Relaxed structures from a DFT study of Mo on Si's site at the Si core of the basal 90° Shockley partial in SiC (P63mc)

They can include metastable forms and reference structures, such as a clean host or a free molecule. Learned potentials proposed many of the starting structures, and made any amorphous part.

The defect in the dipole's cell (C448MoSi447, charge -1, net moment 3 μB), relaxed in r2SCAN:
896
Lattice="19.5527 -20.1928 -1.5565 17.7566 20.1928 1.5522 0 0 12.3107" pbc="T T T"
Si 8.976 -2.387 -0.185
C 8.891 -5.505 -0.063
C 17.582 -17.966 -0.014
Si 19.371 -17.342 -0.01
C 19.455 -15.448 -0.011
Si 15.936 -14.799 -0.012
Si 21.243 -14.822 -0.012
C 15.969 -12.908 -0.011
C 21.283 -12.919 -0.014
Si 14.203 -12.28 -0.012
Si 19.511 -12.287 -0.012
Si 24.853 -12.304 -0.021
C 14.203 -10.405 -0.012
C 19.52 -10.395 -0.012
C 24.866 -10.393 -0.016
Si 12.428 -9.795 -0.014
Si 17.741 -9.766 -0.011
Si 28.434 -9.753 -0.018
Si 23.084 -9.75 -0.013
C 12.411 -7.919 -0.019
C 17.719 -7.874 -0.01
C 23.075 -7.841 -0.01
C 28.447 -7.825 -0.011
Si 8.884 -7.355 -0.035
Si 14.17 -7.285 -0.012
Si 19.488 -7.239 -0.009
Si 24.859 -7.185 -0.01
Si 30.246 -7.212 -0.014
C 14.128 -5.408 -0.009
C 19.432 -5.35 -0.007
C 24.823 -5.279 -0.006
C 30.287 -5.313 -0.012
Si 10.645 -4.889 -0.019
Si 5.413 -4.812 -0.022
Si 15.872 -4.749 -0.006
Si 21.198 -4.701 -0.008
Si 32.104 -4.696 -0.009
Si 26.605 -4.578 0.034
C 10.653 -3.057 -0.009
C 5.497 -2.926 -0.019
C 15.769 -2.858 0.001
C 21.074 -2.807 -0.009
C 32.24 -2.796 0.005
Si 13.986 -2.255 0.003
Si 3.797 -2.237 0.01
Si 19.259 -2.196 -0.004
Si 24.628 -2.096 0.026
Si 30.463 -2.139 -0.029
C 13.78 -0.367 0.027
C 19.043 -0.31 0
C 36.021 -0.304 -0.006
C 4.06 -0.344 0.07
Si 5.935 0.245 0.122
Si 11.988 0.229 0.07
C 26.462 -2.661 0.189
Si 27.133 0.553 0.38
Si 9.405 0.205 1.201
C 8.075 -3.028 1.362
Si 25.053 0.544 1.418
C 8.966 2.096 1.412
C 20.235 -17.979 1.533
C 22.12 -15.464 1.528
C 16.806 -15.434 1.527
Si 18.583 -14.809 1.527
Si 23.92 -14.847 1.521
C 13.324 -12.886 1.528
C 18.622 -12.913 1.526
C 23.954 -12.935 1.52
Si 16.855 -12.284 1.526
Si 22.178 -12.292 1.525
C 11.548 -10.414 1.527
C 16.859 -10.4 1.527
C 22.191 -10.392 1.526
C 27.54 -10.404 1.52
Si 9.772 -9.81 1.524
Si 15.083 -9.779 1.527
Si 20.408 -9.76 1.528
Si 25.761 -9.746 1.523
C 9.765 -7.945 1.511
C 15.061 -7.896 1.526
C 20.389 -7.861 1.529
C 25.763 -7.825 1.527
Si 11.529 -7.328 1.526
Si 16.823 -7.258 1.529
Si 22.167 -7.22 1.529
Si 27.551 -7.175 1.529
C 6.26 -5.456 1.515
C 11.509 -5.466 1.529
C 16.769 -5.372 1.532
C 22.113 -5.328 1.532
C 27.559 -5.257 1.541
Si 8.032 -4.878 1.457
Si 13.241 -4.789 1.53
Si 18.524 -4.725 1.532
Si 23.886 -4.661 1.532
Si 29.391 -4.656 1.522
C 2.899 -2.87 1.541
C 13.166 -2.898 1.541
C 18.404 -2.832 1.536
C 23.739 -2.771 1.547
C 29.465 -2.759 1.518
Si 6.377 -2.357 1.525
Si 11.396 -2.312 1.526
Si 16.605 -2.217 1.542
Si 21.921 -2.171 1.541
Si 33.154 -2.178 1.535
C 21.667 -0.288 1.54
C 33.376 -0.283 1.504
Si 19.878 0.33 1.546
Si 35.17 0.335 1.525
Si 29.927 0.383 1.519
C 19.712 2.224 1.546
Si 5.182 2.799 1.543
Si 10.75 2.758 1.515
Si 16.148 2.822 1.547
Si 21.457 2.869 1.545
Si 31.854 2.886 1.542
C 5.249 4.7 1.534
C 10.686 4.661 1.53
C 16.063 4.713 1.543
C 21.388 4.755 1.549
C 31.919 4.775 1.543
Si 7.056 5.312 1.507
Si 12.467 5.317 1.539
Si 17.834 5.356 1.544
Si 28.421 5.452 1.548
C 7.077 7.233 1.525
C 12.443 7.226 1.54
C 17.796 7.251 1.543
C 28.424 7.319 1.543
Si 10.654 7.857 1.536
Si 16.012 7.87 1.542
Si 21.339 7.889 1.546
Si 26.648 7.912 1.549
C 10.659 9.773 1.54
C 16.009 9.764 1.543
C 21.328 9.767 1.543
C 26.643 9.775 1.539
Si 14.231 10.401 1.542
Si 19.558 10.397 1.543
Si 24.868 10.382 1.54
C 14.258 12.306 1.544
C 19.575 12.287 1.543
C 24.867 12.25 1.535
Si 16.045 12.929 1.545
Si 21.35 12.899 1.541
C 16.107 14.822 1.548
C 21.395 14.781 1.542
Si 17.901 15.45 1.548
Si 27.65 -2.081 1.618
C 11.153 -0.422 1.592
C 1.353 -0.316 1.55
C 16.383 -0.331 1.56
Si 3.157 0.304 1.567
Si 14.565 0.284 1.583
C 3.356 2.196 1.55
C 14.376 2.178 1.55
C 30.08 2.281 1.557
C 24.894 2.401 1.556
Si 26.65 2.996 1.608
C 26.656 4.853 1.579
Si 23.14 5.41 1.556
C 23.114 7.288 1.55
C 18.022 17.346 1.555
Si 16.274 17.993 1.552
C 28.151 -0.23 1.733
C 6.748 -0.522 1.758
C 8.28 -0.527 2.472
Si 8.811 -2.358 2.906
Si 8.884 -7.342 3.045
C 8.88 -5.481 3.02
Si 10.619 -4.833 3.049
Si 24.669 -2.116 3.044
C 30.823 -0.252 3.015
C 24.389 -0.232 3.012
Si 7.941 2.721 2.971
C 7.953 4.644 3.025
C 17.576 -17.965 3.065
Si 19.367 -17.341 3.069
C 19.452 -15.448 3.066
Si 15.947 -14.786 3.067
Si 21.24 -14.821 3.065
C 15.976 -12.9 3.067
C 21.282 -12.919 3.064
Si 14.206 -12.282 3.068
Si 19.51 -12.287 3.066
Si 24.855 -12.306 3.057
C 14.205 -10.408 3.067
C 19.519 -10.395 3.067
C 24.867 -10.395 3.062
Si 12.431 -9.799 3.065
Si 17.74 -9.768 3.067
Si 23.085 -9.751 3.065
Si 28.434 -9.755 3.061
C 12.417 -7.929 3.06
C 17.717 -7.875 3.068
C 23.076 -7.841 3.067
C 28.445 -7.827 3.069
Si 14.172 -7.286 3.063
Si 19.487 -7.241 3.069
Si 24.86 -7.19 3.066
Si 30.24 -7.204 3.071
C 14.131 -5.409 3.064
C 19.429 -5.352 3.072
C 24.83 -5.281 3.067
C 30.27 -5.29 3.078
Si 5.414 -4.818 3.064
Si 15.871 -4.748 3.071
Si 21.195 -4.704 3.071
Si 32.097 -4.699 3.07
Si 26.625 -4.612 3.073
C 5.503 -2.94 3.072
C 10.576 -2.938 3.056
C 15.765 -2.854 3.078
C 21.062 -2.814 3.077
C 32.197 -2.805 3.075
C 26.568 -2.685 3.092
Si 3.794 -2.247 3.079
Si 13.977 -2.249 3.086
Si 19.253 -2.198 3.078
Si 30.419 -2.116 3.063
C 13.694 -0.366 3.14
C 3.978 -0.348 3.109
C 19.031 -0.314 3.078
C 36.012 -0.302 3.076
Si 5.769 0.242 3.145
Si 0.51 0.322 3.093
Si 17.238 0.311 3.088
Si 22.539 0.362 3.055
Si 32.566 0.356 3.051
C 6.069 2.133 3.066
C 11.658 2.12 3.086
C 17.061 2.205 3.084
C 22.342 2.251 3.085
C 32.71 2.252 3.076
Si 2.489 2.833 3.092
Si 13.449 2.783 3.09
Si 18.817 2.845 3.082
Si 24.06 2.935 3.106
Si 34.484 2.868 3.076
Si 29.272 2.992 3.093
C 13.374 4.681 3.08
C 18.734 4.732 3.083
C 24.022 4.808 3.105
C 29.297 4.847 3.083
Si 9.757 5.282 3.064
Si 15.154 5.335 3.082
Si 20.495 5.376 3.085
Si 25.776 5.447 3.111
Si 31.067 5.43 3.082
C 9.757 7.21 3.074
C 15.121 7.238 3.081
C 20.46 7.265 3.084
C 25.766 7.314 3.093
Si 7.978 7.869 3.068
Si 13.333 7.86 3.081
Si 18.681 7.879 3.082
Si 23.991 7.905 3.088
Si 29.308 7.914 3.083
C 13.335 9.764 3.082
C 18.673 9.766 3.082
C 23.983 9.772 3.081
Si 11.556 10.417 3.081
Si 16.9 10.399 3.082
Si 22.212 10.391 3.081
C 11.578 12.334 3.086
C 16.924 12.296 3.083
C 22.219 12.271 3.08
Si 13.374 12.947 3.084
Si 18.704 12.918 3.083
Si 23.992 12.868 3.073
C 13.43 14.844 3.088
C 18.762 14.807 3.086
Si 20.546 15.428 3.084
Si 15.236 15.465 3.088
C 15.361 17.362 3.096
Si 18.923 17.98 3.094
Si 11.818 0.22 3.187
C 27.52 2.38 3.152
Si 27.871 0.566 3.442
Si 8.341 0.214 4.293
C 8.061 -3.007 4.496
Si 29.969 0.532 4.474
C 8.795 2.083 4.502
C 20.233 -17.977 4.606
Si 22.038 -17.357 4.61
C 22.12 -15.462 4.603
C 16.803 -15.436 4.606
Si 18.582 -14.81 4.607
Si 23.919 -14.846 4.596
C 13.321 -12.894 4.607
C 18.622 -12.913 4.606
C 23.953 -12.935 4.596
Si 16.855 -12.284 4.607
Si 22.178 -12.292 4.602
C 11.549 -10.414 4.604
C 16.858 -10.399 4.607
C 22.191 -10.392 4.604
C 27.539 -10.407 4.597
Si 9.773 -9.811 4.599
Si 15.083 -9.778 4.605
Si 20.409 -9.759 4.605
Si 25.761 -9.747 4.602
C 9.766 -7.947 4.584
C 15.06 -7.894 4.605
C 20.391 -7.859 4.607
C 25.762 -7.825 4.606
Si 11.528 -7.326 4.59
Si 16.822 -7.258 4.607
Si 22.17 -7.218 4.607
Si 27.548 -7.173 4.61
C 6.261 -5.462 4.597
C 11.507 -5.46 4.582
C 16.767 -5.373 4.61
C 22.122 -5.322 4.609
C 27.539 -5.245 4.621
Si 8.024 -4.869 4.556
Si 13.247 -4.8 4.604
Si 18.522 -4.726 4.611
Si 23.903 -4.661 4.607
Si 29.345 -4.604 4.604
C 2.904 -2.865 4.62
C 13.18 -2.919 4.613
C 18.399 -2.834 4.615
C 23.799 -2.761 4.602
C 29.346 -2.633 4.6
Si 11.415 -2.365 4.626
Si 6.381 -2.298 4.608
Si 16.604 -2.218 4.618
Si 21.94 -2.171 4.606
Si 33.138 -2.178 4.605
C 1.369 -0.316 4.64
C 16.395 -0.331 4.625
C 21.679 -0.29 4.585
C 33.368 -0.284 4.606
Si 14.589 0.286 4.641
Si 19.882 0.328 4.605
Si 35.164 0.335 4.616
Si 25.109 0.389 4.604
C 3.37 2.191 4.634
C 14.391 2.18 4.623
C 19.71 2.222 4.619
C 24.949 2.29 4.635
C 30.138 2.386 4.623
Si 10.681 2.686 4.598
Si 5.203 2.785 4.627
Si 16.155 2.825 4.622
Si 21.454 2.867 4.621
Si 31.888 2.931 4.618
C 10.653 4.62 4.609
C 5.256 4.69 4.614
C 16.067 4.714 4.62
C 21.386 4.754 4.623
C 31.939 4.805 4.619
Si 7.063 5.298 4.587
Si 12.45 5.296 4.616
Si 17.836 5.357 4.621
Si 23.135 5.419 4.631
Si 28.422 5.442 4.633
C 7.08 7.225 4.603
C 12.434 7.215 4.617
C 17.797 7.252 4.621
C 23.111 7.294 4.626
C 28.424 7.313 4.624
Si 10.651 7.856 4.613
Si 16.013 7.87 4.62
Si 21.337 7.892 4.623
Si 26.649 7.912 4.628
C 10.658 9.772 4.617
C 16.009 9.764 4.62
C 21.327 9.769 4.62
C 26.643 9.773 4.617
Si 14.232 10.403 4.62
Si 19.558 10.397 4.621
Si 24.869 10.384 4.618
C 14.259 12.307 4.622
C 19.575 12.286 4.621
C 24.868 12.255 4.612
Si 16.047 12.929 4.622
Si 21.349 12.898 4.619
C 16.109 14.822 4.625
C 21.395 14.779 4.62
Si 17.902 15.451 4.626
C 18.022 17.349 4.634
Si 16.272 17.993 4.632
Si 27.376 -2.06 4.672
C 6.597 -0.402 4.687
Si 3.185 0.3 4.666
Si 26.662 2.972 4.68
C 26.657 4.835 4.651
C 11.023 -0.535 4.836
C 26.885 -0.226 4.796
C 9.482 -0.555 5.513
Si 8.976 -2.387 5.971
C 17.582 -17.966 6.141
Si 19.371 -17.342 6.146
C 19.455 -15.448 6.145
Si 15.935 -14.8 6.145
Si 21.243 -14.822 6.143
C 15.968 -12.908 6.144
C 21.283 -12.919 6.142
Si 14.203 -12.281 6.145
Si 19.511 -12.287 6.143
Si 24.853 -12.305 6.135
C 14.203 -10.406 6.144
C 19.52 -10.395 6.144
C 24.866 -10.394 6.14
Si 12.428 -9.795 6.142
Si 17.741 -9.767 6.145
Si 23.084 -9.751 6.143
Si 28.434 -9.757 6.137
C 12.411 -7.92 6.137
C 17.718 -7.874 6.145
C 23.076 -7.841 6.146
C 28.446 -7.832 6.143
Si 8.884 -7.355 6.121
Si 14.17 -7.286 6.144
Si 19.488 -7.24 6.146
Si 24.859 -7.19 6.147
Si 30.24 -7.206 6.134
C 8.891 -5.505 6.092
C 14.128 -5.408 6.147
C 19.431 -5.351 6.148
C 30.271 -5.293 6.127
Si 10.645 -4.889 6.136
Si 5.413 -4.812 6.134
Si 15.872 -4.75 6.15
Si 21.198 -4.703 6.147
Si 32.092 -4.692 6.139
C 10.653 -3.057 6.146
C 5.498 -2.926 6.136
C 21.071 -2.809 6.144
C 32.181 -2.787 6.133
Si 30.384 -2.115 6.125
C 24.225 -0.256 6.109
C 36.022 -0.304 6.147
C 30.647 -0.221 6.081
Si 22.481 0.352 6.133
Si 32.499 0.365 6.125
C 11.685 2.121 6.141
Si 7.952 2.725 6.09
C 7.957 4.647 6.125
Si 9.758 5.285 6.144
Si 7.978 7.867 6.145
C 24.829 -5.28 6.152
Si 26.624 -4.612 6.181
C 15.768 -2.858 6.157
C 26.564 -2.686 6.226
Si 13.986 -2.255 6.159
Si 3.798 -2.237 6.165
Si 19.257 -2.197 6.15
Si 24.637 -2.114 6.171
C 13.779 -0.367 6.183
C 4.061 -0.344 6.226
C 19.042 -0.312 6.154
Si 11.988 0.229 6.226
Si 0.506 0.323 6.165
Si 17.233 0.311 6.167
C 6.1 2.142 6.183
C 17.059 2.204 6.163
C 22.337 2.249 6.154
C 32.698 2.253 6.155
C 27.506 2.356 6.23
Si 13.461 2.795 6.153
Si 18.817 2.841 6.16
Si 24.059 2.936 6.159
Si 29.263 2.938 6.179
Si 34.479 2.864 6.158
C 13.379 4.688 6.155
C 18.734 4.73 6.16
C 24.021 4.807 6.161
C 29.29 4.815 6.17
Si 15.157 5.338 6.157
Si 20.495 5.374 6.162
Si 25.778 5.44 6.185
Si 31.059 5.418 6.161
C 9.758 7.211 6.151
C 15.122 7.239 6.158
C 20.46 7.264 6.161
C 25.766 7.309 6.169
Si 13.333 7.859 6.155
Si 18.681 7.878 6.16
Si 23.992 7.904 6.164
Si 29.308 7.914 6.161
C 13.335 9.763 6.156
C 18.673 9.765 6.16
C 23.984 9.771 6.158
Si 11.557 10.414 6.156
Si 16.9 10.398 6.159
Si 22.212 10.39 6.159
C 11.58 12.329 6.158
C 16.925 12.295 6.16
C 22.22 12.27 6.157
Si 13.375 12.946 6.161
Si 18.705 12.918 6.16
Si 23.993 12.865 6.153
C 13.429 14.844 6.163
C 18.764 14.808 6.162
Si 20.547 15.43 6.162
Si 15.235 15.464 6.163
C 15.35 17.363 6.166
Si 18.928 17.98 6.173
Si 5.935 0.245 6.277
Si 27.162 0.537 6.529
Si 9.405 0.205 7.357
C 8.075 -3.028 7.518
Si 8.032 -4.878 7.613
Si 25.067 0.539 7.57
C 8.966 2.096 7.568
C 20.235 -17.979 7.687
C 22.12 -15.464 7.684
C 16.805 -15.435 7.682
Si 18.582 -14.809 7.682
Si 23.92 -14.847 7.676
C 13.323 -12.89 7.684
C 18.622 -12.913 7.682
C 23.954 -12.936 7.676
Si 16.854 -12.285 7.682
Si 22.178 -12.292 7.68
C 11.548 -10.415 7.682
C 16.858 -10.4 7.682
C 22.191 -10.392 7.682
C 27.541 -10.405 7.676
Si 9.772 -9.811 7.68
Si 15.083 -9.78 7.683
Si 20.408 -9.76 7.683
Si 25.761 -9.747 7.679
C 9.765 -7.945 7.667
C 15.061 -7.896 7.681
C 20.39 -7.861 7.685
C 25.764 -7.828 7.684
Si 11.529 -7.328 7.681
Si 16.823 -7.258 7.684
Si 22.167 -7.221 7.685
Si 27.554 -7.181 7.687
C 6.26 -5.456 7.671
C 11.509 -5.466 7.684
C 16.769 -5.372 7.687
C 22.114 -5.328 7.687
C 27.565 -5.271 7.695
Si 13.241 -4.789 7.685
Si 18.524 -4.725 7.688
Si 23.889 -4.665 7.691
Si 29.395 -4.662 7.685
C 2.899 -2.87 7.695
C 13.165 -2.898 7.697
C 18.405 -2.832 7.691
C 23.751 -2.773 7.687
C 29.477 -2.768 7.687
Si 6.377 -2.358 7.681
Si 11.396 -2.312 7.681
Si 16.605 -2.217 7.698
Si 21.928 -2.172 7.686
Si 33.156 -2.179 7.667
C 11.153 -0.422 7.747
C 1.353 -0.316 7.705
C 16.383 -0.331 7.715
C 21.675 -0.289 7.686
C 33.374 -0.283 7.652
Si 3.157 0.304 7.722
Si 14.565 0.284 7.739
Si 19.883 0.329 7.696
Si 35.168 0.335 7.677
Si 29.92 0.381 7.686
C 3.356 2.196 7.705
C 14.376 2.178 7.705
C 19.714 2.223 7.697
C 30.08 2.279 7.715
C 24.9 2.393 7.712
Si 5.182 2.799 7.699
Si 10.75 2.758 7.67
Si 16.148 2.822 7.701
Si 21.459 2.867 7.696
Si 31.852 2.885 7.7
C 5.249 4.7 7.69
C 10.686 4.66 7.685
C 16.063 4.712 7.698
C 21.388 4.753 7.701
C 26.66 4.843 7.732
C 31.918 4.774 7.699
Si 7.056 5.312 7.663
Si 12.467 5.316 7.694
Si 17.834 5.356 7.699
Si 23.14 5.409 7.706
Si 28.422 5.448 7.707
C 7.077 7.233 7.681
C 12.443 7.226 7.695
C 17.796 7.251 7.699
C 23.114 7.288 7.702
C 28.424 7.316 7.7
Si 10.654 7.855 7.691
Si 16.012 7.869 7.698
Si 21.339 7.889 7.7
Si 26.649 7.912 7.705
C 10.659 9.77 7.694
C 16.009 9.763 7.698
C 21.329 9.767 7.698
C 26.644 9.774 7.694
Si 14.232 10.4 7.696
Si 19.559 10.396 7.698
Si 24.868 10.382 7.696
C 14.259 12.304 7.697
C 19.576 12.287 7.699
C 24.867 12.25 7.69
Si 16.046 12.928 7.698
Si 21.35 12.899 7.697
C 16.109 14.821 7.699
C 21.396 14.781 7.698
Si 17.902 15.449 7.701
C 18.024 17.345 7.705
Si 16.276 17.993 7.7
Si 27.667 -2.097 7.756
Si 26.658 2.982 7.767
C 6.748 -0.522 7.913
C 28.149 -0.244 7.884
C 8.279 -0.527 8.627
C 26.509 -2.704 9.128
Si 8.81 -2.358 9.061
Si 7.941 2.722 9.127
C 17.578 -17.966 9.22
Si 19.367 -17.341 9.224
C 19.453 -15.448 9.222
Si 15.944 -14.79 9.222
Si 21.24 -14.821 9.221
C 15.974 -12.902 9.222
C 21.282 -12.919 9.219
Si 14.205 -12.283 9.223
Si 19.51 -12.287 9.221
Si 24.855 -12.306 9.213
C 14.205 -10.408 9.222
C 19.519 -10.396 9.222
C 24.868 -10.394 9.218
Si 12.431 -9.799 9.22
Si 17.74 -9.768 9.222
Si 23.085 -9.751 9.221
Si 28.434 -9.753 9.219
C 12.417 -7.93 9.215
C 17.718 -7.875 9.223
C 23.075 -7.843 9.223
C 28.447 -7.826 9.228
Si 8.884 -7.342 9.201
Si 14.172 -7.286 9.219
Si 19.488 -7.24 9.224
Si 24.859 -7.19 9.223
Si 30.247 -7.215 9.22
C 8.88 -5.481 9.175
C 14.131 -5.409 9.22
C 19.43 -5.351 9.226
C 24.827 -5.288 9.225
C 30.291 -5.319 9.217
Si 5.414 -4.818 9.22
Si 10.619 -4.833 9.205
Si 15.872 -4.747 9.226
Si 21.197 -4.703 9.226
Si 32.111 -4.701 9.217
Si 26.617 -4.6 9.213
C 5.502 -2.94 9.227
C 10.576 -2.938 9.212
C 15.766 -2.854 9.234
C 21.07 -2.812 9.227
C 32.262 -2.811 9.2
Si 3.792 -2.247 9.235
Si 13.977 -2.249 9.241
Si 19.258 -2.198 9.231
Si 24.677 -2.109 9.199
Si 30.495 -2.145 9.212
C 19.034 -0.313 9.229
C 30.83 -0.263 9.169
C 36.012 -0.302 9.228
C 24.379 -0.223 9.162
Si 0.51 0.321 9.247
Si 17.24 0.311 9.242
Si 22.538 0.364 9.205
Si 32.567 0.354 9.205
C 6.069 2.133 9.222
C 11.658 2.12 9.241
C 17.062 2.205 9.238
C 22.337 2.253 9.237
C 32.711 2.25 9.232
Si 2.488 2.832 9.247
Si 13.449 2.783 9.245
Si 18.817 2.844 9.235
Si 34.483 2.867 9.232
C 7.953 4.644 9.181
C 13.374 4.681 9.236
C 18.735 4.732 9.237
C 29.295 4.837 9.241
Si 9.757 5.282 9.219
Si 15.154 5.335 9.238
Si 20.495 5.376 9.239
Si 31.064 5.425 9.239
C 9.757 7.209 9.229
C 15.121 7.238 9.237
C 20.46 7.265 9.238
C 25.766 7.311 9.247
Si 7.978 7.868 9.224
Si 13.333 7.86 9.236
Si 18.682 7.879 9.237
Si 23.992 7.904 9.242
Si 29.308 7.912 9.239
C 13.335 9.763 9.236
C 18.673 9.766 9.237
C 23.983 9.771 9.235
Si 11.556 10.416 9.232
Si 16.9 10.399 9.237
Si 22.212 10.391 9.236
C 11.578 12.332 9.231
C 16.924 12.296 9.237
C 22.219 12.271 9.235
Si 13.374 12.947 9.233
Si 18.703 12.918 9.238
Si 23.992 12.868 9.229
C 13.43 14.843 9.23
C 18.762 14.808 9.24
Si 20.546 15.428 9.239
Si 15.236 15.465 9.235
C 15.363 17.362 9.23
Si 18.923 17.98 9.247
C 13.694 -0.366 9.296
C 3.978 -0.348 9.264
Si 5.769 0.242 9.301
Si 11.818 0.22 9.342
C 27.52 2.356 9.308
Si 24.053 2.943 9.258
Si 29.264 2.975 9.253
C 24.019 4.813 9.254
Si 25.777 5.442 9.265
Si 27.842 0.504 9.634
Si 8.341 0.215 10.448
Si 29.954 0.489 10.634
C 9.766 -7.947 10.74
Si 11.528 -7.326 10.745
C 11.507 -5.46 10.737
Si 8.023 -4.869 10.711
C 8.061 -3.007 10.651
C 29.649 -2.76 10.739
C 21.675 -0.287 10.739
C 8.795 2.083 10.658
Si 7.063 5.298 10.742
C 20.234 -17.977 10.762
Si 22.038 -17.357 10.765
C 22.12 -15.462 10.758
C 16.804 -15.437 10.761
Si 18.582 -14.811 10.762
Si 23.919 -14.845 10.751
C 13.321 -12.895 10.762
C 18.622 -12.914 10.761
C 23.953 -12.935 10.751
Si 16.854 -12.284 10.762
Si 22.178 -12.292 10.757
C 11.549 -10.414 10.759
C 16.858 -10.4 10.762
C 22.191 -10.392 10.759
C 27.54 -10.406 10.754
Si 9.773 -9.812 10.754
Si 15.083 -9.778 10.76
Si 20.409 -9.759 10.761
Si 25.763 -9.743 10.757
C 15.061 -7.893 10.76
C 20.391 -7.858 10.762
C 25.765 -7.82 10.762
Si 16.822 -7.257 10.762
Si 22.17 -7.216 10.762
Si 27.55 -7.154 10.768
C 6.261 -5.462 10.752
C 16.768 -5.372 10.765
C 22.121 -5.321 10.764
C 27.554 -5.203 10.777
Si 13.247 -4.8 10.759
Si 18.523 -4.725 10.766
Si 23.902 -4.656 10.762
Si 29.415 -4.622 10.753
C 2.901 -2.865 10.775
C 13.18 -2.919 10.769
C 18.404 -2.833 10.769
C 23.798 -2.756 10.759
Si 11.415 -2.365 10.781
Si 6.381 -2.298 10.763
Si 16.607 -2.217 10.773
Si 21.946 -2.168 10.761
Si 33.159 -2.183 10.758
Mo 27.595 -2.093 10.832
C 6.596 -0.401 10.842
C 1.367 -0.316 10.795
C 16.397 -0.331 10.78
C 33.374 -0.287 10.76
Si 3.184 0.299 10.821
Si 14.591 0.286 10.796
Si 19.881 0.329 10.759
Si 35.166 0.334 10.771
Si 25.059 0.426 10.772
C 3.37 2.19 10.789
C 14.392 2.18 10.779
C 19.708 2.223 10.773
C 24.918 2.32 10.791
C 30.13 2.359 10.78
Si 10.681 2.686 10.754
Si 5.202 2.785 10.782
Si 16.156 2.825 10.777
Si 21.451 2.869 10.775
Si 31.88 2.919 10.774
Si 26.653 2.958 10.832
C 10.653 4.62 10.765
C 5.256 4.69 10.77
C 16.068 4.714 10.775
C 21.385 4.756 10.778
C 26.655 4.829 10.805
C 31.935 4.797 10.775
Si 12.45 5.297 10.771
Si 17.837 5.357 10.776
Si 23.134 5.421 10.784
Si 28.419 5.437 10.787
C 7.08 7.225 10.759
C 12.435 7.215 10.772
C 17.798 7.252 10.776
C 23.11 7.296 10.781
C 28.423 7.31 10.779
Si 10.652 7.857 10.768
Si 16.013 7.87 10.775
Si 21.337 7.892 10.778
Si 26.649 7.91 10.783
C 10.659 9.773 10.771
C 16.009 9.764 10.775
C 21.327 9.769 10.775
C 26.643 9.773 10.772
Si 14.232 10.403 10.774
Si 19.557 10.397 10.776
Si 24.869 10.383 10.773
C 14.257 12.308 10.774
C 19.574 12.287 10.776
C 24.868 12.254 10.767
Si 16.045 12.93 10.776
Si 21.349 12.898 10.775
C 16.107 14.823 10.777
C 21.394 14.779 10.776
Si 17.901 15.451 10.779
C 18.021 17.349 10.785
Si 16.271 17.993 10.78
C 11.023 -0.535 10.991
C 26.776 -0.132 10.989
C 9.482 -0.555 11.668
C 30.666 -0.237 12.241
Si 7.952 2.725 12.245
C 24.193 -0.242 12.279
Si 0.505 0.323 12.322
Si 17.233 0.311 12.323
Si 22.463 0.359 12.296
Si 32.505 0.362 12.28
C 6.1 2.142 12.338
C 11.685 2.121 12.297
C 17.059 2.204 12.319
C 32.7 2.25 12.311
C 22.325 2.255 12.313
Si 13.461 2.795 12.308
Si 18.817 2.842 12.316
Si 24.045 2.948 12.315
Si 29.258 2.935 12.331
Si 34.48 2.863 12.312
C 7.957 4.647 12.28
C 13.379 4.688 12.311
C 18.735 4.731 12.316
C 24.016 4.816 12.32
C 29.29 4.813 12.324
Si 9.758 5.286 12.299
Si 15.157 5.338 12.312
Si 20.496 5.375 12.318
Si 25.776 5.441 12.337
Si 31.058 5.417 12.315
C 9.758 7.212 12.306
C 15.123 7.239 12.313
C 20.46 7.264 12.317
C 25.766 7.31 12.323
Si 7.978 7.868 12.301
Si 13.334 7.859 12.31
Si 18.681 7.879 12.316
Si 23.991 7.903 12.32
Si 29.308 7.914 12.315
C 13.336 9.762 12.312
C 18.673 9.766 12.315
C 23.983 9.771 12.313
Si 11.558 10.414 12.312
Si 16.899 10.399 12.314
Si 22.211 10.39 12.314
C 11.582 12.325 12.315
C 16.923 12.297 12.315
C 22.219 12.27 12.313
Si 13.375 12.946 12.316
Si 18.703 12.919 12.316
Si 23.993 12.865 12.308
C 13.433 14.843 12.318
C 18.761 14.809 12.318
Si 20.545 15.431 12.317
Si 15.238 15.465 12.318
C 15.365 17.361 12.322
Si 18.924 17.98 12.329
C 27.5 2.369 12.397
